Relaxed structures: MgCl2 on BiITe

In the stack, the two sheets are strained by up to about 3% to share a cell.

The stack (Bi9Cl26I9Mg13Te9), relaxed in r2SCAN+rVV10:
66
Lattice="13.0599 0 0 -6.53 11.3102 0 0 0 24.184" pbc="T T F"
I 0 2.513 7
I 4.354 2.513 7
I 8.708 2.514 7
I -2.177 6.285 6.999
I 2.176 6.282 6.999
I 6.53 6.283 7
I -4.354 10.054 7
I 0.001 10.054 6.998
I 4.354 10.053 7
Bi 0 -0.001 9.078
Bi 4.355 -0.001 9.08
Bi 8.704 0 9.08
Bi -2.178 3.771 9.08
Bi 2.178 3.772 9.079
Bi 6.53 3.77 9.082
Bi -4.352 7.538 9.081
Bi 0.001 7.541 9.08
Bi 4.354 7.54 9.081
Te 2.18 1.253 10.784
Te 6.531 1.256 10.795
Te 10.88 1.261 10.786
Te 0.004 5.031 10.79
Te 4.356 5.026 10.795
Te 8.706 5.029 10.796
Te -2.176 8.794 10.795
Te 2.175 8.798 10.796
Te 6.525 8.793 10.79
Cl 11.364 0.744 14.446
Cl 1.813 1.624 14.447
Cl 5.334 2.496 14.433
Cl 8.849 3.357 14.432
Cl -0.699 4.225 14.44
Cl 2.821 5.099 14.436
Cl 6.34 5.972 14.432
Cl -3.208 6.844 14.431
Cl 0.31 7.708 14.427
Cl 3.83 8.577 14.437
Cl 7.343 9.454 14.444
Cl -2.206 10.325 14.434
Cl 1.316 11.188 14.43
Mg 0.304 0.174 15.813
Mg 3.832 1.05 15.797
Mg 7.349 1.904 15.806
Mg 10.853 2.78 15.797
Mg 1.322 3.649 15.807
Mg 4.842 4.523 15.817
Mg 8.354 5.396 15.81
Mg -1.199 6.264 15.795
Mg 2.32 7.119 15.818
Mg 5.832 7.998 15.818
Mg -3.72 8.879 15.82
Mg -0.206 9.737 15.792
Mg 3.321 10.599 15.811
Cl 5.836 0.459 17.179
Cl 9.353 1.328 17.181
Cl -0.194 2.2 17.183
Cl 3.328 3.072 17.183
Cl 6.842 3.94 17.181
Cl -2.704 4.81 17.179
Cl 0.81 5.679 17.182
Cl 4.328 6.55 17.185
Cl 7.843 7.419 17.185
Cl -1.7 8.29 17.18
Cl 1.816 9.158 17.179
Cl 5.332 10.03 17.184
Cl -4.21 10.905 17.182
